Relaxed surfaces of Fe3Co7 (Cmmm)

Miller indices refer to the conventional cell with roughly a = 4.0 Å, b = 20.0 Å, c = 2.8 Å. A slab's termination, or an adsorbate's site, needn't be the most stable one. Unless it was free, the lattice is the bulk crystal's, which may come from another functional.

A (010) slab (7 Co and 3 Fe atoms, net moment 21.7 μB), relaxed in r2SCAN with the first 2 atoms held:
10
Lattice="2.8222 0 0 0 3.9911 0 0 0 22.1555" pbc="T T F"
Fe 0 0 11.078
Co 1.411 1.996 11.078
Co 1.411 1.996 7.111
Co 0 0 7.161
Fe 0 1.996 9.037
Co 1.411 0 9.094
Co 1.411 0 13.062
Fe 0 1.996 13.118
Co 0 0 14.994
Co 1.411 1.996 15.045

A (010) slab with O added as an adsorbate (28 Co, 12 Fe and 1 O atoms, net moment 87.8 μB), relaxed in r2SCAN with the first 24 atoms held:
41
Lattice="5.6444 3.9911 0 -5.6444 3.9911 0 0 0 22.1555" pbc="T T F"
Co 0 0 5.911
Co -1.411 1.996 5.861
Co 1.411 1.996 5.861
Co -2.822 3.991 5.911
Co 0 3.991 5.911
Co 2.822 3.991 5.911
Co -1.411 5.987 5.861
Co 1.411 5.987 5.861
Fe -2.822 1.996 7.787
Fe 0 1.996 7.787
Fe 2.822 1.996 7.787
Co -4.233 3.991 7.844
Co -1.411 3.991 7.844
Co 1.411 3.991 7.844
Co 4.233 3.991 7.844
Fe 0 5.987 7.787
Fe 0 0 9.828
Co -1.411 1.996 9.828
Co 1.411 1.996 9.828
Fe -2.822 3.991 9.828
Fe 0 3.991 9.828
Fe 2.822 3.991 9.828
Co -1.411 5.987 9.828
Co 1.411 5.987 9.828
Co -4.233 3.988 11.809
Co -1.418 3.995 11.821
Co 1.411 3.994 11.815
Co 4.24 3.995 11.821
Fe 0.005 1.991 11.866
Fe -2.827 5.982 11.866
Fe 0.008 5.99 11.869
Fe 2.814 5.99 11.869
Co -0.014 3.978 13.739
Co 2.836 3.978 13.739
Co -1.394 1.97 13.771
Co 1.411 2.056 13.809
Co -2.788 4 13.828
Co 5.611 4 13.828
Co 1.411 5.909 13.821
Co -1.428 5.961 13.771
O -4.233 3.477 14.886

A (010) slab with O added as an adsorbate (28 Co, 12 Fe and 1 O atoms, net moment 88.2 μB), relaxed in r2SCAN with the first 24 atoms held:
41
Lattice="5.6444 3.9911 0 -5.6444 3.9911 0 0 0 22.1555" pbc="T T F"
Co 0 0 5.911
Co -1.411 1.996 5.861
Co 1.411 1.996 5.861
Co -2.822 3.991 5.911
Co 0 3.991 5.911
Co 2.822 3.991 5.911
Co -1.411 5.987 5.861
Co 1.411 5.987 5.861
Fe -2.822 1.996 7.787
Fe 0 1.996 7.787
Fe 2.822 1.996 7.787
Co -4.233 3.991 7.844
Co -1.411 3.991 7.844
Co 1.411 3.991 7.844
Co 4.233 3.991 7.844
Fe 0 5.987 7.787
Fe 0 0 9.828
Co -1.411 1.996 9.828
Co 1.411 1.996 9.828
Fe -2.822 3.991 9.828
Fe 0 3.991 9.828
Fe 2.822 3.991 9.828
Co -1.411 5.987 9.828
Co 1.411 5.987 9.828
Fe 2.822 2.003 11.848
Co -4.216 4 11.833
Co -1.429 4 11.833
Co 1.41 3.985 11.805
Co 4.234 3.985 11.805
Fe -2.822 1.995 11.86
Fe 0.007 1.998 11.864
Fe -0.007 5.989 11.864
Co 0.026 3.951 13.722
Co 2.822 4.051 13.734
Co -0.026 7.942 13.722
Co -1.399 1.977 13.778
Co -2.822 3.899 13.845
Co 1.399 5.969 13.778
Co 1.402 1.996 13.869
Co -1.402 5.987 13.869
O -2.822 5.401 14.956

A (010) slab (28 Co and 12 Fe atoms, net moment 87.7 μB), relaxed in r2SCAN with the first 24 atoms held:
40
Lattice="5.6444 3.9911 0 -5.6444 3.9911 0 0 0 22.1555" pbc="T T F"
Co 0 0 5.911
Co -1.411 1.996 5.861
Co 1.411 1.996 5.861
Co -2.822 3.991 5.911
Co 0 3.991 5.911
Co 2.822 3.991 5.911
Co -1.411 5.987 5.861
Co 1.411 5.987 5.861
Fe -2.822 1.996 7.787
Fe 0 1.996 7.787
Fe 2.822 1.996 7.787
Co -4.233 3.991 7.844
Co -1.411 3.991 7.844
Co 1.411 3.991 7.844
Co 4.233 3.991 7.844
Fe 0 5.987 7.787
Fe 0 0 9.828
Co -1.411 1.996 9.828
Co 1.411 1.996 9.828
Fe -2.822 3.991 9.828
Fe 0 3.991 9.828
Fe 2.822 3.991 9.828
Co -1.411 5.987 9.828
Co 1.411 5.987 9.828
Co -4.233 3.988 11.819
Co -1.413 3.989 11.818
Co 1.411 3.989 11.818
Co 4.235 3.989 11.818
Fe 0.001 1.993 11.871
Fe -2.823 5.984 11.871
Fe 0.001 5.984 11.871
Fe 2.821 5.984 11.871
Co -1.411 1.988 13.8
Co 1.411 1.994 13.802
Co -2.825 3.985 13.754
Co -0.002 3.985 13.751
Co 2.824 3.985 13.751
Co -1.411 5.979 13.8
Co 1.411 5.979 13.802
Co 0.003 7.976 13.754
